Relaxed point defects in HfCu2Si2 (P4/nmm)

Each is one defect in a periodic cell, named by the atoms that it adds and removes. Nearby atoms may have rearranged, and its site needn't be the most stable one. Unless it was free, the lattice is the bulk crystal's, which may come from another functional.

One interstitial H atom (Cu32HHf16Si32), relaxed in r2SCAN with the lattice free:
81
Lattice="7.3346 0 0 7.3346 7.3346 0 -18.3364 -18.3364 21.3559" pbc="T T T"
Cu 2.763 0.903 0.007
Cu 6.43 0.903 0.008
Cu 4.597 2.737 0.008
Cu 8.264 2.737 0.008
Cu 6.43 4.57 0.008
Cu 10.098 4.57 0.007
Cu 8.264 6.404 0.007
Cu 11.932 6.404 0.007
Si 0.93 0.903 1.531
Si 4.597 0.903 1.531
Si 4.597 4.57 1.531
Si 8.264 4.57 1.531
Hf -0.904 -0.931 2.393
Hf 2.763 -0.931 2.393
Hf 2.763 2.737 2.393
Hf 6.43 2.737 2.395
Si -0.904 -2.764 4.497
Si 2.763 -2.765 4.495
Si 0.929 -0.931 4.495
Si 4.597 -0.931 4.495
Si 2.763 0.903 4.495
Si 6.43 0.903 4.497
Si 4.596 2.737 4.497
Si 8.264 2.737 4.497
Hf -2.738 -2.764 6.6
Hf 0.93 -2.764 6.6
Hf 0.93 0.903 6.6
Hf 4.597 0.903 6.6
Si -4.571 -4.598 7.415
Si -0.904 -4.598 7.42
Si -0.904 -0.931 7.415
Si 2.763 -0.931 7.407
Cu -4.571 -6.434 8.938
Cu -0.904 -6.437 8.946
Cu -2.743 -4.598 8.946
Cu 0.935 -4.598 8.946
Cu -0.904 -2.759 8.946
Cu 2.763 -2.762 8.938
Cu 0.932 -0.931 8.938
Cu 4.594 -0.931 8.938
Cu -8.239 -8.265 10.685
Cu -4.571 -8.265 10.681
Cu -6.398 -6.439 10.663
Cu -2.745 -6.439 10.663
Cu -4.571 -4.598 10.685
Cu -0.904 -4.598 10.657
Cu -2.745 -2.757 10.663
Cu 0.937 -2.757 10.663
Cu -8.239 -10.063 12.423
Cu -4.571 -10.092 12.414
Cu -6.399 -8.265 12.414
Cu -2.744 -8.265 12.414
Cu -0.904 -6.468 12.423
Cu -4.571 -6.438 12.414
Cu -2.774 -4.598 12.423
Cu 0.965 -4.598 12.423
H -0.904 -4.598 12.458
Si -10.085 -10.086 13.966
Si -6.392 -10.086 13.966
Si -6.392 -6.444 13.966
Si -2.751 -6.444 13.966
Hf -11.906 -11.933 14.765
Hf -8.239 -11.933 14.772
Hf -8.239 -8.265 14.765
Hf -4.571 -8.265 14.78
Si -11.906 -13.765 16.878
Si -8.239 -13.768 16.875
Si -10.074 -11.933 16.875
Si -6.403 -11.933 16.875
Si -8.239 -10.097 16.875
Si -4.571 -10.101 16.878
Si -6.407 -8.265 16.878
Si -2.736 -8.265 16.878
Hf -13.74 -13.765 18.978
Hf -10.072 -13.765 18.978
Hf -10.072 -10.1 18.978
Hf -6.406 -10.1 18.978
Si -15.573 -15.6 19.84
Si -11.906 -15.6 19.838
Si -11.906 -11.933 19.84
Si -8.239 -11.933 19.839
